Relaxed point defects in As2SbIn3 (Cmc21)

Each is one defect in a periodic cell, named by the atoms that it adds and removes. Nearby atoms may have rearranged, and its site needn't be the most stable one. Unless it was free, the lattice is the bulk crystal's, which may come from another functional.

One interstitial In atom (As16In25Sb8, charge +1), relaxed in r2SCAN+rVV10:
49
Lattice="0 -7.6017 7.2269 0 -7.6017 -7.2269 13.171 0 0" pbc="T T T"
In 2.195 -7.554 -5.819
In 8.934 -8.759 -4.612
In 10.88 -5.012 -4.592
In 4.558 -8.893 -4.477
In 2.323 -4.797 -4.499
In 13.054 -9.046 -4.369
In 6.599 -5.186 -4.401
As 2.273 -10.083 -3.677
As 10.875 -10.199 -3.573
Sb 0.019 -6.276 -3.605
As 4.363 -6.349 -3.631
As 8.828 -6.342 -3.618
Sb 6.779 -10.194 -3.54
In 8.916 -13.984 -0.985
In 4.369 -13.948 -0.999
In 2.298 -10.134 -1.029
In 4.314 -6.384 -0.978
In 8.908 -6.394 -0.972
In 10.795 -2.639 -1.04
In 10.863 -10.181 -0.93
In 2.332 -2.585 -0.929
In 13.151 -13.774 -0.839
In 0.022 -6.193 -0.785
In 6.652 -2.431 -0.829
In 6.615 -9.994 -0.742
Sb 6.639 -12.686 0.021
As 2.254 -12.592 -0.009
As 10.944 -12.633 -0.004
Sb 0.004 -8.882 0.001
As 4.368 -8.833 -0.027
As 8.831 -8.819 0.01
Sb 6.611 -5.107 -0.006
As 2.26 -5.04 -0.008
As 10.955 -5.043 -0.02
Sb 13.082 -1.332 -0.035
As 4.446 -1.236 0.02
As 8.842 -1.22 -0.017
In 4.344 -8.754 2.615
In 8.917 -8.822 2.641
In 2.331 -4.958 2.639
In 10.862 -5.015 2.623
In 0 -8.934 2.81
In 6.636 -5.248 2.793
As 10.969 -10.164 3.568
Sb 6.608 -10.095 3.599
As 8.852 -6.394 3.603
As 4.379 -6.318 3.591
Sb 0.019 -6.245 3.59
As 2.261 -9.988 3.662

One interstitial In atom (As16In25Sb8, charge -1), relaxed in r2SCAN+rVV10:
49
Lattice="0 -7.6017 7.2269 0 -7.6017 -7.2269 13.171 0 0" pbc="T T T"
In 8.873 -8.878 -4.645
In 10.811 -5.06 -4.646
In 4.281 -8.825 -4.523
In 2.057 -5.105 -4.501
In 0.029 -9.077 -4.419
In 6.703 -5.225 -4.316
As 10.95 -10.178 -3.651
As 4.32 -6.316 -3.689
As 2.234 -10.228 -3.622
Sb 6.611 -10.15 -3.596
As 8.861 -6.47 -3.59
Sb 13.024 -6.422 -3.54
In 9.006 -14.09 -1.045
In 2.266 -10.21 -0.98
In 10.858 -10.182 -1.008
In 4.271 -6.35 -1.038
In 10.856 -2.693 -0.958
In 2.281 -2.611 -0.962
In 4.308 -14.024 -0.907
In 8.903 -6.429 -0.93
In 13.108 -13.877 -0.809
In 6.647 -10.068 -0.796
In 6.55 -2.406 -0.831
In -0.001 -6.25 -0.728
As 10.928 -12.632 -0.063
As 4.358 -8.803 -0.053
Sb 6.576 -5.095 -0.054
As 8.81 -1.303 -0.069
Sb 6.753 -12.825 0.013
As 2.141 -12.687 0.008
As 8.838 -8.871 0.037
Sb 13.16 -8.947 0.015
As 2.223 -5.065 -0.014
Sb 13.135 -1.352 0.003
As 4.341 -1.285 0.018
As 10.946 -5.1 0.051
In 4.431 -11.424 1.38
In 2.272 -5.056 2.643
In 8.975 -8.825 2.688
In 4.284 -8.651 2.672
In 10.915 -5.023 2.688
In -0.001 -9.065 2.84
In 6.609 -5.193 2.758
As 10.963 -10.267 3.624
As 2.271 -10.192 3.609
Sb 6.633 -10.05 3.585
Sb 0.004 -6.374 3.615
As 8.84 -6.36 3.561
As 4.382 -6.267 3.667

One interstitial Sb atom (As16In24Sb9, charge +1), loosely relaxed in r2SCAN+rVV10:
49
Lattice="0 -7.6017 7.2269 0 -7.6017 -7.2269 13.171 0 0" pbc="T T T"
In 4.288 -8.803 -4.688
In 2.443 -5.004 -4.679
In 8.899 -8.877 -4.639
In 10.817 -4.871 -4.602
In 6.637 -5.241 -4.48
In 13.164 -9.322 -4.439
Sb 6.564 -10.067 -3.673
As 4.414 -6.387 -3.676
As 8.87 -6.408 -3.68
As 10.821 -10.384 -3.639
As 2.312 -10.187 -3.634
Sb 0.116 -5.082 -3.171
Sb 12.022 -7.53 -2.623
In 2.313 -2.528 -1.108
In 4.361 -13.987 -0.993
In 8.878 -14.017 -0.96
In 10.823 -10.34 -0.978
In 2.395 -10.174 -1.006
In 9.021 -6.451 -1.044
In 4.411 -6.413 -1.039
In 10.889 -2.549 -1.02
In 6.632 -9.987 -0.875
In 0.07 -13.829 -0.827
In 6.605 -2.437 -0.836
In 0.163 -5.929 -0.351
Sb 0.033 -8.874 -0.157
As 2.28 -12.633 -0.071
Sb 6.705 -5.128 -0.055
As 4.381 -1.237 -0.094
Sb 6.623 -12.657 -0.036
As 10.99 -12.746 0.01
As 8.854 -8.864 -0.043
As 4.423 -8.828 -0.047
As 10.92 -4.979 0.048
As 2.511 -4.925 0.039
Sb 0.032 -1.307 0.008
As 8.815 -1.256 -0.042
In 4.347 -8.775 2.588
In 8.736 -8.789 2.596
In 10.737 -5.181 2.658
In 2.425 -5.022 2.686
In 13.125 -8.918 2.803
In 6.585 -5.135 2.752
As 2.255 -10.074 3.452
Sb 6.544 -10.189 3.592
As 10.83 -10.003 3.55
As 4.439 -6.374 3.602
As 8.694 -6.411 3.633
Sb 0.022 -6.242 3.573

One interstitial Sb atom (As16In24Sb9, charge +3), relaxed in r2SCAN+rVV10:
49
Lattice="0 -7.6017 7.2269 0 -7.6017 -7.2269 13.171 0 0" pbc="T T T"
Sb 2.118 -7.518 -5.832
In 8.897 -8.735 -4.604
In 10.854 -5.025 -4.594
In 4.581 -8.929 -4.463
In 6.585 -5.188 -4.394
In 2.333 -4.709 -4.445
In 12.977 -9.132 -4.309
As 2.248 -10.094 -3.701
As 4.323 -6.366 -3.675
Sb 0.026 -6.314 -3.659
As 10.786 -10.235 -3.562
As 8.808 -6.336 -3.593
Sb 6.786 -10.219 -3.528
In 8.887 -14.007 -1.014
In 4.401 -13.928 -1.02
In 2.29 -10.079 -1.041
In 4.288 -6.438 -1.013
In 8.896 -6.379 -0.955
In 10.698 -2.693 -1.04
In 13.076 -13.745 -0.87
In 10.805 -10.206 -0.92
In 2.3 -2.655 -0.938
In 0.045 -6.262 -0.803
In 6.619 -2.455 -0.822
In 6.633 -10.009 -0.735
As 2.231 -12.668 0.045
Sb 6.652 -12.69 0.038
As 10.887 -12.651 0.008
As 4.374 -8.875 -0.024
Sb 13.134 -8.948 0.007
As 8.817 -8.805 0.036
As 2.257 -5.094 -0.022
Sb 6.563 -5.129 -0.015
As 10.996 -5.068 -0.024
Sb 13.097 -1.329 0.01
As 4.339 -1.214 0.044
As 8.805 -1.23 -0.003
In 4.317 -8.736 2.612
In 2.325 -4.982 2.615
In 10.846 -5.042 2.62
In 8.878 -8.846 2.665
In 13.116 -8.932 2.816
In 6.623 -5.261 2.782
As 10.946 -10.179 3.59
Sb 6.543 -10.096 3.61
As 8.833 -6.41 3.588
As 4.368 -6.309 3.585
Sb 0.013 -6.245 3.575
As 2.221 -9.919 3.683

One interstitial Sb atom (As16In24Sb9, charge -1), relaxed in r2SCAN+rVV10:
49
Lattice="0 -7.6017 7.2269 0 -7.6017 -7.2269 13.171 0 0" pbc="T T T"
In 2.325 -4.964 -4.684
In 4.287 -8.863 -4.603
In 9.014 -8.764 -4.587
In 10.726 -5.032 -4.615
In 0.011 -9.286 -4.461
In 6.313 -5.209 -4.4
Sb 6.64 -10.03 -3.656
As 8.556 -6.306 -3.701
As 10.861 -10.433 -3.649
As 2.277 -10.227 -3.578
As 4.165 -6.445 -3.602
Sb 11.81 -7.326 -3.159
Sb 0.125 -4.838 -3.1
In 8.958 -6.471 -1.096
In 4.353 -14.065 -0.953
In 10.869 -10.256 -1.001
In 4.296 -6.389 -0.953
In 2.342 -2.666 -1.033
In 10.892 -2.666 -1.028
In 8.883 -14.042 -0.921
In 2.342 -10.225 -0.934
In 6.599 -10.043 -0.861
In 0.015 -13.896 -0.805
In 6.617 -2.451 -0.783
In 0.043 -6.277 -0.621
As 2.259 -12.711 -0.068
Sb 6.584 -12.705 0.028
As 10.975 -12.709 -0.002
Sb 0.019 -9.009 0.045
As 4.399 -8.852 -0.036
As 8.814 -8.88 -0.049
Sb 6.646 -5.156 -0.03
As 10.914 -5.104 0.03
Sb 0.041 -1.391 -0.024
As 4.377 -1.306 -0.008
As 8.861 -1.292 -0.008
As 2.29 -5.065 0.108
In 8.735 -8.802 2.607
In 4.356 -8.71 2.599
In 10.726 -5.245 2.652
In 2.314 -5.065 2.727
In 6.541 -5.095 2.782
In 13.139 -9.106 2.858
As 2.339 -10.055 3.547
As 10.772 -10.118 3.545
Sb 6.499 -10.145 3.63
Sb 13.135 -6.385 3.604
As 4.395 -6.331 3.643
As 8.635 -6.417 3.66

One interstitial Sb atom (As16In24Sb9, charge -3), loosely relaxed in r2SCAN+rVV10:
49
Lattice="0 -7.6017 7.2269 0 -7.6017 -7.2269 13.171 0 0" pbc="T T T"
Sb 1.082 -6.931 -4.939
In 3.787 -8.466 -4.686
In 8.783 -8.893 -4.532
In 10.967 -4.986 -4.52
In 12.994 -9.288 -4.372
In 6.819 -5.303 -4.23
As 2.188 -10.328 -3.71
Sb 6.314 -9.902 -3.674
As 4.435 -6.181 -3.566
As 10.772 -10.293 -3.494
As 9.044 -6.469 -3.529
Sb 0.235 -4.997 -3.169
In 2.366 -10.281 -1.108
In 10.775 -2.766 -1.106
In 4.277 -14.016 -1
In 4.322 -6.519 -0.961
In 2.337 -2.795 -1.049
In 8.826 -14.063 -0.905
In 6.562 -10.11 -0.866
In 8.91 -6.484 -0.877
In 10.871 -10.331 -0.837
In 13.134 -6.353 -0.777
In 6.572 -2.43 -0.772
In 13.168 -14.127 -0.558
As 2.198 -12.678 -0.108
Sb 13.114 -1.728 -0.067
Sb 0.045 -9.032 0
As 8.77 -8.951 0.009
As 4.365 -8.949 0.046
Sb 6.595 -5.139 0.012
As 4.29 -1.285 -0.047
As 8.83 -1.338 0.034
Sb 6.577 -12.754 0.142
As 10.955 -12.806 0.065
As 2.263 -5.22 0.058
As 10.933 -5.135 0.086
In 3.829 -11.751 1.873
In 8.718 -8.725 2.647
In 4.245 -8.685 2.744
In 2.414 -5.168 2.687
In 10.925 -5.109 2.723
In 6.718 -4.955 2.815
In 13.141 -8.973 2.855
As 2.223 -10.184 3.539
As 10.778 -10.047 3.496
Sb 6.55 -10.138 3.645
As 4.591 -6.275 3.625
As 8.796 -6.327 3.661
Sb 0.053 -6.332 3.767

One interstitial Sb atom (As16In24Sb9, charge +2, atomic moments summing to 0.5 μB), loosely relaxed in r2SCAN+rVV10:
49
Lattice="0 -7.6017 7.2269 0 -7.6017 -7.2269 13.171 0 0" pbc="T T T"
Sb 2.096 -7.536 -5.834
In 8.877 -8.752 -4.604
In 10.876 -5.019 -4.601
In 4.504 -8.884 -4.48
In 2.365 -4.75 -4.46
In 6.623 -5.177 -4.374
In 13.002 -9.14 -4.34
As 2.241 -10.128 -3.662
Sb 0.039 -6.318 -3.664
As 10.797 -10.228 -3.582
As 4.38 -6.337 -3.634
As 8.84 -6.347 -3.599
Sb 6.724 -10.184 -3.534
In 8.878 -14.002 -1.003
In 4.365 -13.933 -1.018
In 2.312 -10.115 -1.009
In 4.32 -6.396 -0.984
In 8.9 -6.406 -0.957
In 10.706 -2.7 -1.007
In 13.094 -13.762 -0.859
In 10.816 -10.204 -0.935
In 2.265 -2.639 -0.945
In 0.045 -6.27 -0.808
In 6.608 -2.432 -0.828
In 6.602 -10.017 -0.735
Sb 6.626 -12.702 0.042
As 10.896 -12.65 -0.002
As 2.222 -12.636 0.027
Sb 13.144 -8.948 -0.002
As 4.371 -8.837 -0.015
As 8.803 -8.831 0.025
As 2.25 -5.08 -0.019
Sb 6.6 -5.1 0.001
As 10.987 -5.1 -0.027
Sb 13.044 -1.332 -0.031
As 4.33 -1.223 0.021
As 8.784 -1.226 -0.004
In 4.32 -8.745 2.621
In 2.326 -4.99 2.626
In 10.858 -5.046 2.615
In 8.9 -8.835 2.655
In 13.111 -8.939 2.808
In 6.633 -5.235 2.792
As 10.942 -10.181 3.603
Sb 6.568 -10.084 3.603
As 8.838 -6.401 3.595
Sb 0.014 -6.255 3.585
As 4.381 -6.314 3.585
As 2.218 -9.95 3.665

One interstitial Sb atom (As16In24Sb9, charge -2, atomic moments summing to 0.5 μB), loosely relaxed in r2SCAN+rVV10:
49
Lattice="0 -7.6017 7.2269 0 -7.6017 -7.2269 13.171 0 0" pbc="T T T"
Sb 1.531 -6.872 -4.68
In 4.299 -8.863 -4.579
In 8.906 -8.858 -4.592
In 10.934 -5.011 -4.587
In 13.053 -9.044 -4.23
In 6.744 -5.339 -4.237
As 2.244 -10.272 -3.695
Sb 6.612 -10.08 -3.57
As 9.011 -6.456 -3.55
As 4.32 -6.384 -3.627
As 10.85 -10.264 -3.527
Sb 0.188 -4.961 -3.234
In 2.299 -10.341 -1.076
In 10.832 -2.682 -1.079
In 4.238 -6.53 -0.992
In 2.249 -2.691 -0.985
In 8.801 -14.067 -0.936
In 4.195 -14.031 -0.902
In 10.82 -10.318 -0.877
In 8.892 -6.471 -0.901
In 13.109 -14.042 -0.842
In 13.107 -6.316 -0.814
In 6.549 -2.474 -0.801
In 6.52 -10.089 -0.748
Sb 13.168 -9.006 -0.056
As 10.928 -12.793 0.004
As 2.074 -12.74 0.041
As 8.758 -8.928 0.015
As 2.215 -5.159 0.014
Sb 6.541 -5.185 -0.02
As 10.908 -5.089 0.032
As 4.309 -1.32 -0.009
As 8.796 -1.34 -0.007
Sb 6.544 -12.776 0.126
As 4.285 -8.945 0.072
Sb 13.088 -1.509 0.057
In 3.871 -11.699 1.912
In 2.374 -5.083 2.636
In 8.747 -8.781 2.65
In 10.867 -5.06 2.659
In 13.141 -9.008 2.79
In 4.215 -8.645 2.798
In 6.664 -5.123 2.787
As 10.807 -10.087 3.507
As 2.207 -10.179 3.589
Sb 6.529 -10.156 3.621
As 8.801 -6.368 3.636
Sb 0.015 -6.326 3.582
As 4.471 -6.236 3.696

One interstitial As atom (As17In24Sb8, charge +1), loosely relaxed in r2SCAN+rVV10:
49
Lattice="0 -7.6017 7.2269 0 -7.6017 -7.2269 13.171 0 0" pbc="T T T"
As 6.053 -8.518 -6.228
In 8.991 -8.83 -4.6
In 2.288 -4.984 -4.56
In 10.922 -5.042 -4.587
In 6.649 -5.219 -4.484
In 13.118 -9.042 -4.424
In 3.81 -8.596 -4.262
Sb 6.477 -10.021 -3.843
As 8.858 -6.387 -3.652
As 10.941 -10.237 -3.595
Sb 0.034 -6.352 -3.605
As 2.067 -10.289 -3.461
As 4.38 -6.194 -3.512
In 8.981 -14.05 -1.021
In 4.188 -13.817 -0.981
In 10.924 -10.266 -0.957
In 8.991 -6.485 -1.013
In 2.366 -2.718 -0.997
In 11.098 -2.638 -1.049
In 6.581 -9.994 -0.873
In 4.335 -6.379 -0.886
In 0.041 -13.827 -0.767
In 2.237 -10.075 -0.834
In 0.018 -6.202 -0.802
In 7.016 -2.601 -0.776
Sb 6.636 -12.745 -0.094
As 10.98 -12.691 0.002
As 2.176 -12.514 0.038
As 8.852 -8.917 -0.047
As 4.393 -8.841 0.032
Sb 6.707 -5.238 0.018
As 2.259 -5.095 0.045
As 10.974 -5.05 -0.035
Sb 0.137 -1.328 0.004
As 9.169 -1.249 -0.022
Sb 13.103 -8.836 0.061
As 3.693 -0.871 0.316
In 8.87 -8.827 2.612
In 10.895 -5.049 2.605
In 4.324 -8.838 2.696
In 2.316 -5.078 2.677
In 6.603 -5.195 2.809
In 13.166 -8.983 2.854
As 10.942 -10.186 3.557
As 2.235 -10.145 3.615
As 4.388 -6.375 3.62
As 8.83 -6.371 3.573
Sb 6.613 -10.141 3.671
Sb -0.001 -6.315 3.654

One interstitial As atom (As17In24Sb8, charge +3), relaxed in r2SCAN+rVV10:
49
Lattice="0 -7.6017 7.2269 0 -7.6017 -7.2269 13.171 0 0" pbc="T T T"
As 2.169 -7.495 -6.328
In 4.412 -8.863 -4.486
In 8.899 -8.783 -4.539
In 10.864 -5.036 -4.541
In 2.317 -4.927 -4.452
In 13.102 -9.058 -4.358
In 6.606 -5.203 -4.342
As 2.24 -10.16 -3.672
Sb 6.671 -10.162 -3.574
As 10.891 -10.189 -3.581
As 4.368 -6.369 -3.62
As 8.823 -6.354 -3.57
Sb 0.006 -6.331 -3.628
In 2.285 -10.032 -1.057
In 8.884 -13.998 -0.991
In 4.457 -13.879 -1.046
In 4.286 -6.454 -0.98
In 2.289 -2.742 -0.987
In 10.682 -2.662 -1.048
In 13.028 -13.677 -0.866
In 10.816 -10.172 -0.949
In 8.907 -6.306 -0.93
In 6.641 -9.975 -0.783
In 0.015 -6.265 -0.812
In 6.655 -2.452 -0.834
As 10.852 -12.605 0.049
As 4.38 -8.897 0.007
Sb 13.134 -8.948 0.041
As 8.819 -8.762 0.013
As 2.24 -5.138 0.019
Sb 6.537 -5.108 0.029
As 11.021 -5.018 0.024
Sb 13.154 -1.302 0.001
As 4.251 -1.193 0.033
As 8.804 -1.212 0.047
As 2.23 -12.695 0.053
Sb 6.671 -12.644 0.076
In 4.292 -8.812 2.644
In 8.881 -8.8 2.642
In 2.321 -5.023 2.658
In 10.862 -5.012 2.669
In 6.613 -5.228 2.826
In 13.139 -8.993 2.854
As 10.918 -10.169 3.587
As 2.217 -10.079 3.633
Sb 6.576 -10.092 3.609
As 4.371 -6.365 3.573
As 8.832 -6.376 3.607
Sb 0.012 -6.299 3.592

One interstitial As atom (As17In24Sb8, charge -1), loosely relaxed in r2SCAN+rVV10:
49
Lattice="0 -7.6017 7.2269 0 -7.6017 -7.2269 13.171 0 0" pbc="T T T"
In 8.87 -8.764 -4.642
In 4.225 -8.608 -4.608
In 10.89 -4.959 -4.632
In 0.006 -8.892 -4.482
In 6.56 -5.159 -4.523
In 2.321 -4.527 -4.275
As 2.224 -10.07 -3.66
As 10.945 -10.063 -3.656
As 8.814 -6.307 -3.708
Sb 0.071 -6.167 -3.679
Sb 6.544 -9.966 -3.63
As 4.329 -6.19 -3.562
In 8.912 -6.556 -1.07
In 8.884 -13.952 -0.991
In 10.901 -10.231 -1.014
In 2.29 -10.074 -1
In 10.827 -2.741 -1.05
In 13.105 -13.949 -0.906
In 4.411 -6.293 -0.948
In 0.029 -6.192 -0.87
In 6.803 -2.531 -0.869
In 6.551 -10.109 -0.823
In 2.371 -2.545 -0.763
Sb 6.462 -12.836 -0.119
As 8.808 -8.966 -0.054
As 4.416 -8.733 -0.083
As 10.914 -5.156 -0.074
As 8.922 -1.226 -0.067
As 10.98 -12.661 -0.047
Sb 13.148 -8.869 -0.009
Sb 6.753 -5.155 -0.001
As 2.26 -5.06 -0.025
As 4.62 -1.463 0.037
Sb 13.069 -1.465 -0.045
As 2.177 -14.069 0.337
As 3.262 -11.892 0.549
In 4.331 -8.722 2.54
In 8.881 -8.736 2.58
In 2.322 -4.935 2.615
In 10.856 -4.893 2.564
In 13.145 -8.876 2.815
In 6.674 -5.044 2.806
Sb 6.6 -10.066 3.544
As 10.926 -10.106 3.546
As 4.432 -6.26 3.463
Sb 13.142 -6.167 3.54
As 8.863 -6.294 3.575
As 2.251 -9.689 3.865
In 4.241 -6.768 6.014

One interstitial As atom (As17In24Sb8, charge -3), relaxed in r2SCAN+rVV10:
49
Lattice="0 -7.6017 7.2269 0 -7.6017 -7.2269 13.171 0 0" pbc="T T T"
As 6.722 -7.604 -6.144
In 8.801 -8.799 -4.783
In 4.459 -8.732 -4.75
In 6.6 -5.301 -4.625
In 2.277 -5.092 -4.586
In 10.875 -5.106 -4.585
In 0.015 -9.138 -4.303
As 10.841 -10.156 -3.603
As 2.373 -10.131 -3.624
Sb 6.61 -10.147 -3.562
Sb 0 -6.402 -3.588
As 8.826 -6.374 -3.551
As 4.353 -6.323 -3.566
In 11.206 -2.807 -1.117
In 2.081 -2.644 -1.074
In 2.417 -10.28 -0.968
In 10.707 -10.296 -0.957
In 4.216 -6.192 -0.927
In 8.928 -6.243 -0.921
In 8.618 -14.213 -0.751
In 4.462 -14.057 -0.833
In 13.117 -13.793 -0.764
In 6.526 -9.51 -0.82
In 0.019 -6.437 -0.767
In 6.646 -2.293 -0.633
Sb 6.538 -12.175 -0.176
As 9.176 -1.598 -0.186
As 4.146 -1.422 -0.174
Sb 13.156 -9.133 -0.092
As 10.785 -12.761 -0.006
As 2.272 -12.729 -0.01
As 8.863 -8.692 0.073
As 4.22 -8.642 0.054
As 11.082 -5.135 0.083
As 2.078 -5.028 0.057
Sb 6.58 -5.043 0.128
Sb 13.162 -1.252 0.102
In 0.02 -8.991 2.697
In 4.328 -8.88 2.722
In 8.846 -8.873 2.743
In 2.323 -4.996 2.707
In 10.839 -5.034 2.742
In 6.582 -5.288 2.971
As 2.17 -10.227 3.523
As 11.026 -10.23 3.497
Sb 0.01 -6.327 3.641
Sb 6.588 -10.222 3.734
As 4.318 -6.437 3.701
As 8.824 -6.453 3.763

One interstitial As atom (As17In24Sb8, charge +2, atomic moments summing to 0.5 μB), loosely relaxed in r2SCAN+rVV10:
49
Lattice="0 -7.6017 7.2269 0 -7.6017 -7.2269 13.171 0 0" pbc="T T T"
As 2.206 -7.519 -6.539
In 4.357 -8.817 -4.528
In 8.9 -8.802 -4.527
In 2.297 -4.956 -4.491
In 10.854 -5.02 -4.53
In 13.132 -9.006 -4.359
In 6.599 -5.201 -4.341
As 10.921 -10.176 -3.582
As 2.238 -10.148 -3.65
Sb 6.626 -10.126 -3.581
As 8.817 -6.363 -3.572
As 4.359 -6.35 -3.607
Sb 13.163 -6.301 -3.595
In 8.888 -14.004 -0.98
In 4.444 -13.904 -1.042
In 10.829 -10.193 -0.95
In 2.292 -10.037 -1.026
In 4.286 -6.435 -0.97
In 2.282 -2.699 -0.988
In 10.7 -2.671 -1.025
In 8.901 -6.364 -0.934
In 13.041 -13.726 -0.849
In 6.621 -9.996 -0.785
In 0.008 -6.24 -0.791
In 6.687 -2.478 -0.806
As 2.226 -12.631 0.031
As 4.387 -8.874 0.024
Sb 13.129 -8.929 0.04
As 8.816 -8.808 0.013
As 2.239 -5.104 0.026
Sb 6.557 -5.136 0.036
As 10.982 -5.048 0.028
Sb 13.085 -1.333 0.007
As 4.354 -1.243 -0.012
Sb 6.658 -12.666 0.073
As 10.866 -12.62 0.054
As 8.814 -1.217 0.052
In 8.884 -8.797 2.646
In 4.301 -8.812 2.667
In 2.309 -5.007 2.667
In 10.858 -5.001 2.671
In 6.611 -5.199 2.839
In 13.153 -8.988 2.851
As 10.923 -10.156 3.599
As 2.224 -10.101 3.625
Sb 6.594 -10.097 3.628
As 4.368 -6.353 3.577
As 8.825 -6.367 3.618
Sb 0.001 -6.295 3.602

One interstitial As atom (As17In24Sb8, charge -2, atomic moments summing to 0.5 μB), relaxed in r2SCAN+rVV10:
49
Lattice="0 -7.6017 7.2269 0 -7.6017 -7.2269 13.171 0 0" pbc="T T T"
As 6.721 -7.487 -6.145
In 4.464 -8.704 -4.708
In 8.809 -8.732 -4.718
In 2.271 -5.072 -4.575
In 10.893 -5.08 -4.574
In 6.597 -5.247 -4.54
In 0.014 -9.121 -4.351
As 2.364 -10.119 -3.649
Sb 6.622 -10.134 -3.552
As 10.851 -10.139 -3.617
Sb -0.001 -6.401 -3.599
As 4.346 -6.302 -3.553
As 8.84 -6.324 -3.522
In 11.118 -2.835 -1.087
In 2.382 -10.295 -1.003
In 10.739 -10.289 -0.974
In 2.115 -2.676 -1.046
In 4.367 -14.083 -0.886
In 8.931 -6.281 -0.896
In 4.235 -6.243 -0.917
In 8.717 -14.197 -0.787
In 13.122 -13.815 -0.771
In 6.534 -9.589 -0.778
In 0.023 -6.442 -0.782
In 6.625 -2.345 -0.698
Sb 6.525 -12.321 -0.218
Sb 13.159 -9.126 -0.067
As 9.104 -1.567 -0.132
As 4.18 -1.422 -0.129
As 2.249 -12.728 -0.001
As 10.818 -12.742 0.005
As 4.217 -8.703 0.036
As 2.101 -5.068 0.042
As 8.863 -8.739 0.068
As 11.077 -5.164 0.094
Sb 6.584 -5.071 0.125
Sb 13.138 -1.288 0.056
In 0.023 -8.973 2.725
In 4.294 -8.867 2.695
In 8.884 -8.861 2.728
In 2.322 -4.985 2.688
In 10.844 -5.017 2.741
In 6.591 -5.275 2.965
As 2.174 -10.213 3.548
As 11.028 -10.215 3.524
Sb 0.012 -6.304 3.64
Sb 6.587 -10.172 3.683
As 4.319 -6.426 3.666
As 8.831 -6.441 3.739

In in place of one Sb atom (As16In25Sb7, charge +2, atomic moments summing to 1 μB), relaxed in r2SCAN+rVV10:
48
Lattice="0 -7.6017 7.2269 0 -7.6017 -7.2269 13.171 0 0" pbc="T T T"
In 4.324 -8.828 -4.596
In 8.843 -8.832 -4.595
In 2.41 -5.004 -4.606
In 10.749 -5.023 -4.616
In 13.168 -9.184 -4.491
In 6.581 -5.172 -4.433
Sb 6.585 -10.161 -3.599
As 2.25 -10.136 -3.607
As 10.918 -10.132 -3.598
As 4.385 -6.388 -3.596
As 8.772 -6.392 -3.591
In 13.16 -6.291 -3.621
In 4.289 -13.996 -0.976
In 8.875 -13.995 -0.981
In 2.316 -10.173 -0.959
In 10.861 -10.165 -0.95
In 4.295 -6.389 -0.953
In 2.325 -2.557 -0.956
In 10.838 -2.57 -0.967
In 8.865 -6.387 -0.946
In 13.166 -13.75 -0.795
In 6.59 -10.003 -0.791
In 6.589 -2.409 -0.799
In 0.006 -6.169 -0.709
Sb 6.584 -12.695 -0.007
As 2.248 -12.63 -0.005
As 10.915 -12.629 -0.014
Sb 0.007 -8.893 -0.019
As 4.364 -8.84 -0.003
As 8.812 -8.835 0.004
Sb 6.58 -5.09 0.021
As 2.254 -5.011 -0.009
As 10.921 -5.019 -0.011
Sb 13.165 -1.262 -0.024
As 4.375 -1.23 -0.008
As 8.802 -1.23 -0.009
In 4.267 -8.844 2.63
In 8.894 -8.84 2.638
In 2.298 -5.019 2.639
In 10.864 -5.014 2.639
In 13.159 -8.97 2.808
In 6.575 -5.257 2.827
As 2.188 -10.172 3.624
As 10.964 -10.185 3.615
Sb 6.579 -10.092 3.623
As 4.325 -6.387 3.61
As 8.832 -6.381 3.605
Sb 13.164 -6.276 3.626

In in place of one Sb atom (As16In25Sb7, charge +4), relaxed in r2SCAN+rVV10:
48
Lattice="0 -7.6017 7.2269 0 -7.6017 -7.2269 13.171 0 0" pbc="T T T"
In 0.003 -6.365 -5.137
In 4.367 -8.818 -4.635
In 8.824 -8.828 -4.627
In 0.004 -9.496 -4.45
In 6.562 -5.181 -4.411
As 2.332 -10.153 -3.597
As 10.856 -10.161 -3.578
Sb 6.59 -10.139 -3.581
As 4.365 -6.419 -3.567
As 8.771 -6.419 -3.578
In 4.338 -14.009 -0.968
In 8.84 -14.024 -0.956
In 0.023 -13.735 -1.039
In 2.351 -10.183 -0.951
In 10.814 -2.527 -0.951
In 10.831 -10.192 -0.929
In 4.317 -6.428 -0.924
In 8.868 -6.414 -0.935
In 2.353 -2.515 -0.931
In 6.599 -9.991 -0.783
In 6.586 -2.482 -0.81
In 0.009 -6.148 -0.352
Sb 0.009 -8.91 -0.123
As 2.241 -12.663 0.021
Sb 6.593 -12.666 0.023
As 10.952 -12.683 0.008
As 4.37 -8.86 0.022
As 8.819 -8.845 0.024
Sb 6.59 -5.131 0.046
As 2.294 -4.982 -0.045
As 10.893 -4.983 -0.039
As 4.417 -1.234 -0.021
As 8.76 -1.247 -0.016
Sb 13.164 -1.234 0.011
In 2.638 -12.411 2.638
In 10.487 -12.409 2.608
In 2.384 -4.996 2.619
In 10.777 -5.001 2.625
In 13.169 -8.992 2.697
In 4.299 -8.814 2.652
In 8.857 -8.807 2.655
In 6.58 -5.222 2.853
Sb 13.167 -6.278 3.444
Sb 6.576 -10.115 3.628
As 10.975 -10.096 3.633
As 4.35 -6.383 3.622
As 8.808 -6.38 3.637
As 2.181 -10.09 3.652
